Relaxed structures from a DFT study of Al(C2H5) adsorbed on Al-terminated θ-CuAl2(001)

They can include metastable forms and reference structures, such as a clean host or a free molecule. Learned potentials proposed many of the starting structures, and made any amorphous part.

A slab (Al65C2Cu24H5), relaxed in rev-vdW-DF2 with the first 48 atoms held:
96
Lattice="12.0884 0 0 0 12.0884 0 0 0 25" pbc="T T F"
Al 3.979 0.957 6
Al 10.023 0.957 6
Al 0.957 2.065 6
Al 7.001 2.065 6
Al 5.088 3.979 6
Al 11.132 3.979 6
Al 2.065 5.088 6
Al 8.11 5.088 6
Al 3.979 7.001 6
Al 10.023 7.001 6
Al 0.957 8.11 6
Al 7.001 8.11 6
Al 5.088 10.023 6
Al 11.132 10.023 6
Al 2.065 11.132 6
Al 8.11 11.132 6
Cu 0 0 7.218
Cu 6.044 0 7.218
Cu 3.022 3.022 7.218
Cu 9.066 3.022 7.218
Cu 0 6.044 7.218
Cu 6.044 6.044 7.218
Cu 3.022 9.066 7.218
Cu 9.066 9.066 7.218
Al 2.065 0.957 8.435
Al 8.11 0.957 8.435
Al 5.088 2.065 8.435
Al 11.132 2.065 8.435
Al 0.957 3.979 8.435
Al 7.001 3.979 8.435
Al 3.979 5.088 8.435
Al 10.023 5.088 8.435
Al 2.065 7.001 8.435
Al 8.11 7.001 8.435
Al 5.088 8.11 8.435
Al 11.132 8.11 8.435
Al 0.957 10.023 8.435
Al 7.001 10.023 8.435
Al 3.979 11.132 8.435
Al 10.023 11.132 8.435
Cu 0 0 9.653
Cu 6.044 0 9.653
Cu 3.022 3.022 9.653
Cu 9.066 3.022 9.653
Cu 0 6.044 9.653
Cu 6.044 6.044 9.653
Cu 3.022 9.066 9.653
Cu 9.066 9.066 9.653
Al 3.948 0.973 10.78
Al 10.034 0.968 10.818
Al 6.987 2.073 10.803
Al 5.1 3.972 10.804
Al 2.054 5.077 10.815
Al 8.139 5.07 10.781
Al 3.974 6.996 10.809
Al 10.039 6.97 10.78
Al 0.95 8.123 10.804
Al 11.139 10.01 10.803
Al 8.114 11.137 10.808
Al 2.048 11.162 10.78
Al 0.954 2.068 10.889
Al 11.134 3.976 10.888
Al 7.003 8.107 10.865
Al 5.084 10.026 10.865
Cu 12.061 0.021 12.116
Cu 3.004 3.046 12.113
Cu 9.086 2.995 12.114
Cu 0.022 6.027 12.112
Cu 6.126 6.051 12.154
Cu 9.058 8.981 12.153
Cu 3.028 9.149 12.154
Cu 5.958 12.081 12.153
Al 8.056 0.898 13.098
Al 5.088 2.118 13.119
Al 7.001 3.927 13.119
Al 4.023 5.143 13.101
Al 8.514 6.595 13.069
Al 2.12 7.046 13.1
Al 5.116 8.139 13.128
Al 11.184 8.111 13.118
Al 0.904 10.024 13.119
Al 6.972 9.995 13.128
Al 9.963 11.08 13.098
Al 3.571 11.538 13.069
Al 1.324 4.348 13.442
Al 10.739 1.675 13.467
Al 1.617 1.403 13.567
Al 10.466 4.641 13.563
Al 12.078 3.015 15.241
C 0.099 3.09 17.225
H 2.281 3.239 17.404
H 1.459 4.806 17.385
H 0.026 2.058 17.607
H 11.292 3.618 17.593
C 1.376 3.768 17.742
H 1.407 3.798 18.844

A slab (Al65C2Cu24H5), relaxed in rev-vdW-DF2 with the first 48 atoms held:
96
Lattice="12.0884 0 0 0 12.0884 0 0 0 25" pbc="T T F"
Al 3.979 0.957 6
Al 10.023 0.957 6
Al 0.957 2.065 6
Al 7.001 2.065 6
Al 5.088 3.979 6
Al 11.132 3.979 6
Al 2.065 5.088 6
Al 8.11 5.088 6
Al 3.979 7.001 6
Al 10.023 7.001 6
Al 0.957 8.11 6
Al 7.001 8.11 6
Al 5.088 10.023 6
Al 11.132 10.023 6
Al 2.065 11.132 6
Al 8.11 11.132 6
Cu 0 0 7.218
Cu 6.044 0 7.218
Cu 3.022 3.022 7.218
Cu 9.066 3.022 7.218
Cu 0 6.044 7.218
Cu 6.044 6.044 7.218
Cu 3.022 9.066 7.218
Cu 9.066 9.066 7.218
Al 2.065 0.957 8.435
Al 8.11 0.957 8.435
Al 5.088 2.065 8.435
Al 11.132 2.065 8.435
Al 0.957 3.979 8.435
Al 7.001 3.979 8.435
Al 3.979 5.088 8.435
Al 10.023 5.088 8.435
Al 2.065 7.001 8.435
Al 8.11 7.001 8.435
Al 5.088 8.11 8.435
Al 11.132 8.11 8.435
Al 0.957 10.023 8.435
Al 7.001 10.023 8.435
Al 3.979 11.132 8.435
Al 10.023 11.132 8.435
Cu 0 0 9.653
Cu 6.044 0 9.653
Cu 3.022 3.022 9.653
Cu 9.066 3.022 9.653
Cu 0 6.044 9.653
Cu 6.044 6.044 9.653
Cu 3.022 9.066 9.653
Cu 9.066 9.066 9.653
Al 3.967 0.943 10.835
Al 10.012 0.945 10.809
Al 6.997 2.07 10.807
Al 5.109 3.973 10.818
Al 11.153 3.961 10.805
Al 2.051 5.084 10.848
Al 8.123 5.098 10.806
Al 3.958 6.988 10.8
Al 10.011 6.988 10.826
Al 0.942 8.126 10.802
Al 6.989 8.116 10.824
Al 5.097 10.009 10.809
Al 11.141 10.015 10.826
Al 2.069 11.146 10.813
Al 8.119 11.141 10.823
Al 0.97 2.065 10.87
Cu 12.077 0.002 12.13
Cu 3.057 3.022 12.098
Cu 9.073 3.013 12.102
Cu 6.041 6.039 12.124
Cu 12.076 6.054 12.121
Cu 3.02 9.065 12.101
Cu 9.064 9.059 12.135
Cu 6.038 12.076 12.124
Al 8.117 0.946 13.115
Al 5.204 2.091 13.123
Al 11.154 2.104 13.082
Al 7.026 3.98 13.112
Al 10.011 5.078 13.116
Al 3.926 5.204 13.111
Al 8.155 6.938 13.097
Al 2.039 7.031 13.119
Al 5.09 8.119 13.108
Al 11.186 8.169 13.096
Al 0.959 10.019 13.12
Al 6.95 9.97 13.1
Al 3.942 11.143 13.084
Al 9.966 11.175 13.103
Al 2.02 0.871 13.249
Al 0.875 4.04 13.248
Al 2.922 3 14.591
H 5.463 4.179 16.184
C 3.558 3.137 16.481
H 4.102 5.261 16.539
H 4.003 2.161 16.738
C 4.538 4.277 16.776
H 2.647 3.235 17.097
H 4.83 4.295 17.84

A slab (Al65C2Cu24H5), relaxed in rev-vdW-DF2 with the first 48 atoms held:
96
Lattice="12.0884 0 0 0 12.0884 0 0 0 25" pbc="T T F"
Al 3.979 0.957 6
Al 10.023 0.957 6
Al 0.957 2.065 6
Al 7.001 2.065 6
Al 5.088 3.979 6
Al 11.132 3.979 6
Al 2.065 5.088 6
Al 8.11 5.088 6
Al 3.979 7.001 6
Al 10.023 7.001 6
Al 0.957 8.11 6
Al 7.001 8.11 6
Al 5.088 10.023 6
Al 11.132 10.023 6
Al 2.065 11.132 6
Al 8.11 11.132 6
Cu 0 0 7.218
Cu 6.044 0 7.218
Cu 3.022 3.022 7.218
Cu 9.066 3.022 7.218
Cu 0 6.044 7.218
Cu 6.044 6.044 7.218
Cu 3.022 9.066 7.218
Cu 9.066 9.066 7.218
Al 2.065 0.957 8.435
Al 8.11 0.957 8.435
Al 5.088 2.065 8.435
Al 11.132 2.065 8.435
Al 0.957 3.979 8.435
Al 7.001 3.979 8.435
Al 3.979 5.088 8.435
Al 10.023 5.088 8.435
Al 2.065 7.001 8.435
Al 8.11 7.001 8.435
Al 5.088 8.11 8.435
Al 11.132 8.11 8.435
Al 0.957 10.023 8.435
Al 7.001 10.023 8.435
Al 3.979 11.132 8.435
Al 10.023 11.132 8.435
Cu 0 0 9.653
Cu 6.044 0 9.653
Cu 3.022 3.022 9.653
Cu 9.066 3.022 9.653
Cu 0 6.044 9.653
Cu 6.044 6.044 9.653
Cu 3.022 9.066 9.653
Cu 9.066 9.066 9.653
Al 3.968 0.945 10.808
Al 10.012 0.947 10.839
Al 0.951 2.068 10.809
Al 5.109 3.96 10.805
Al 11.154 3.972 10.819
Al 2.078 5.098 10.806
Al 8.097 5.09 10.84
Al 3.967 6.989 10.826
Al 10.005 6.992 10.8
Al 0.945 8.117 10.824
Al 6.986 8.126 10.802
Al 5.098 10.015 10.827
Al 11.141 10.01 10.809
Al 2.075 11.141 10.823
Al 8.115 11.146 10.812
Al 7.015 2.062 10.872
Cu 6.034 0 12.13
Cu 3.028 3.014 12.102
Cu 9.098 3.03 12.097
Cu 12.086 6.039 12.124
Cu 6.032 6.052 12.12
Cu 3.022 9.06 12.135
Cu 9.066 9.066 12.101
Cu 12.083 12.076 12.124
Al 2.073 0.947 13.115
Al 5.101 2.094 13.088
Al 11.24 2.081 13.139
Al 0.975 3.973 13.108
Al 3.966 5.08 13.114
Al 9.966 5.212 13.101
Al 2.111 6.94 13.098
Al 8.08 7.034 13.122
Al 11.137 8.121 13.108
Al 5.142 8.167 13.096
Al 0.909 9.971 13.102
Al 7.005 10.017 13.12
Al 9.985 11.146 13.082
Al 3.922 11.176 13.103
Al 6.915 4.024 13.225
Al 8.06 0.872 13.26
Al 8.976 2.991 14.588
H 11.451 4.285 16.185
C 9.544 3.247 16.488
H 10.077 5.374 16.451
C 10.511 4.407 16.748
H 9.982 2.29 16.816
H 8.613 3.378 17.065
H 10.777 4.479 17.816

A slab (Al65C2Cu24H5), relaxed in rev-vdW-DF2 with the first 48 atoms held:
96
Lattice="12.0884 0 0 0 12.0884 0 0 0 25" pbc="T T F"
Al 3.979 0.957 6
Al 10.023 0.957 6
Al 0.957 2.065 6
Al 7.001 2.065 6
Al 5.088 3.979 6
Al 11.132 3.979 6
Al 2.065 5.088 6
Al 8.11 5.088 6
Al 3.979 7.001 6
Al 10.023 7.001 6
Al 0.957 8.11 6
Al 7.001 8.11 6
Al 5.088 10.023 6
Al 11.132 10.023 6
Al 2.065 11.132 6
Al 8.11 11.132 6
Cu 0 0 7.218
Cu 6.044 0 7.218
Cu 3.022 3.022 7.218
Cu 9.066 3.022 7.218
Cu 0 6.044 7.218
Cu 6.044 6.044 7.218
Cu 3.022 9.066 7.218
Cu 9.066 9.066 7.218
Al 2.065 0.957 8.435
Al 8.11 0.957 8.435
Al 5.088 2.065 8.435
Al 11.132 2.065 8.435
Al 0.957 3.979 8.435
Al 7.001 3.979 8.435
Al 3.979 5.088 8.435
Al 10.023 5.088 8.435
Al 2.065 7.001 8.435
Al 8.11 7.001 8.435
Al 5.088 8.11 8.435
Al 11.132 8.11 8.435
Al 0.957 10.023 8.435
Al 7.001 10.023 8.435
Al 3.979 11.132 8.435
Al 10.023 11.132 8.435
Cu 0 0 9.653
Cu 6.044 0 9.653
Cu 3.022 3.022 9.653
Cu 9.066 3.022 9.653
Cu 0 6.044 9.653
Cu 6.044 6.044 9.653
Cu 3.022 9.066 9.653
Cu 9.066 9.066 9.653
Al 3.97 0.947 10.823
Al 10.013 0.944 10.806
Al 0.953 2.071 10.808
Al 6.994 2.077 10.824
Al 5.101 3.97 10.809
Al 11.138 3.957 10.82
Al 2.076 5.098 10.838
Al 8.12 5.106 10.801
Al 3.964 6.996 10.812
Al 10.023 7.013 10.843
Al 6.985 8.124 10.802
Al 5.095 10.013 10.826
Al 11.15 10.002 10.805
Al 2.077 11.143 10.808
Al 8.122 11.144 10.826
Al 0.959 8.097 10.87
Cu 6.051 0.001 12.135
Cu 3.034 3.027 12.124
Cu 9.071 3.024 12.124
Cu 6.044 6.045 12.102
Cu 12.084 6.011 12.097
Cu 3.022 9.077 12.129
Cu 9.059 9.078 12.121
Cu 0.008 12.082 12.102
Al 2.075 0.949 13.115
Al 8.171 0.911 13.098
Al 11.134 2.045 13.109
Al 5.14 2.114 13.101
Al 0.938 3.868 13.134
Al 6.99 3.974 13.108
Al 3.966 5.124 13.083
Al 9.903 5.14 13.11
Al 8.079 7.027 13.12
Al 5.093 8.107 13.12
Al 0.926 10.007 13.086
Al 6.944 9.969 13.096
Al 10.03 11.144 13.115
Al 3.934 11.188 13.103
Al 11.085 8.194 13.231
Al 2.151 7.048 13.253
Al 0.027 6.134 14.589
H 10.982 3.598 16.215
H 9.822 4.912 16.481
C 11.917 5.559 16.494
C 10.814 4.533 16.773
H 0.813 5.172 16.808
H 11.748 6.484 17.071
H 10.765 4.274 17.844

A slab (Al65C2Cu24H5), relaxed in rev-vdW-DF2 with the first 48 atoms held:
96
Lattice="12.0884 0 0 0 12.0884 0 0 0 25" pbc="T T F"
Al 3.979 0.957 6
Al 10.023 0.957 6
Al 0.957 2.065 6
Al 7.001 2.065 6
Al 5.088 3.979 6
Al 11.132 3.979 6
Al 2.065 5.088 6
Al 8.11 5.088 6
Al 3.979 7.001 6
Al 10.023 7.001 6
Al 0.957 8.11 6
Al 7.001 8.11 6
Al 5.088 10.023 6
Al 11.132 10.023 6
Al 2.065 11.132 6
Al 8.11 11.132 6
Cu 0 0 7.218
Cu 6.044 0 7.218
Cu 3.022 3.022 7.218
Cu 9.066 3.022 7.218
Cu 0 6.044 7.218
Cu 6.044 6.044 7.218
Cu 3.022 9.066 7.218
Cu 9.066 9.066 7.218
Al 2.065 0.957 8.435
Al 8.11 0.957 8.435
Al 5.088 2.065 8.435
Al 11.132 2.065 8.435
Al 0.957 3.979 8.435
Al 7.001 3.979 8.435
Al 3.979 5.088 8.435
Al 10.023 5.088 8.435
Al 2.065 7.001 8.435
Al 8.11 7.001 8.435
Al 5.088 8.11 8.435
Al 11.132 8.11 8.435
Al 0.957 10.023 8.435
Al 7.001 10.023 8.435
Al 3.979 11.132 8.435
Al 10.023 11.132 8.435
Cu 0 0 9.653
Cu 6.044 0 9.653
Cu 3.022 3.022 9.653
Cu 9.066 3.022 9.653
Cu 0 6.044 9.653
Cu 6.044 6.044 9.653
Cu 3.022 9.066 9.653
Cu 9.066 9.066 9.653
Al 10.016 0.943 10.804
Al 0.952 2.071 10.809
Al 7.017 2.096 10.78
Al 5.118 3.996 10.78
Al 11.121 3.99 10.815
Al 2.079 5.095 10.804
Al 3.965 6.994 10.803
Al 0.926 8.094 10.78
Al 7.012 8.099 10.817
Al 5.092 10.019 10.808
Al 11.115 9.993 10.78
Al 8.117 11.146 10.803
Al 3.981 0.96 10.865
Al 8.112 5.09 10.886
Al 10.02 6.999 10.891
Al 2.062 11.13 10.865
Cu 9.09 3.039 12.112
Cu 12.07 6.023 12.113
Cu 6.064 6.072 12.114
Cu 9.04 9.046 12.114
Cu 6.037 0.086 12.154
Cu 3.105 3.016 12.154
Cu 2.937 9.074 12.153
Cu 0.006 12.007 12.154
Al 2.094 0.928 13.128
Al 8.163 0.954 13.119
Al 11.187 2.02 13.101
Al 5.495 2.474 13.07
Al 1.002 3.924 13.1
Al 3.98 5.139 13.119
Al 2.068 6.949 13.117
Al 5.037 8.169 13.098
Al 0.552 9.62 13.069
Al 6.943 10.076 13.099
Al 9.972 11.13 13.12
Al 3.95 11.161 13.128
Al 10.393 4.718 13.441
Al 7.722 7.39 13.464
Al 7.447 4.43 13.561
Al 10.685 7.67 13.568
Al 9.066 6.054 15.239
C 9.083 5.87 17.219
H 8.506 3.754 17.311
H 10.256 4.018 17.33
H 8.129 6.266 17.605
H 9.873 6.528 17.619
C 9.296 4.423 17.688
H 9.296 4.344 18.788
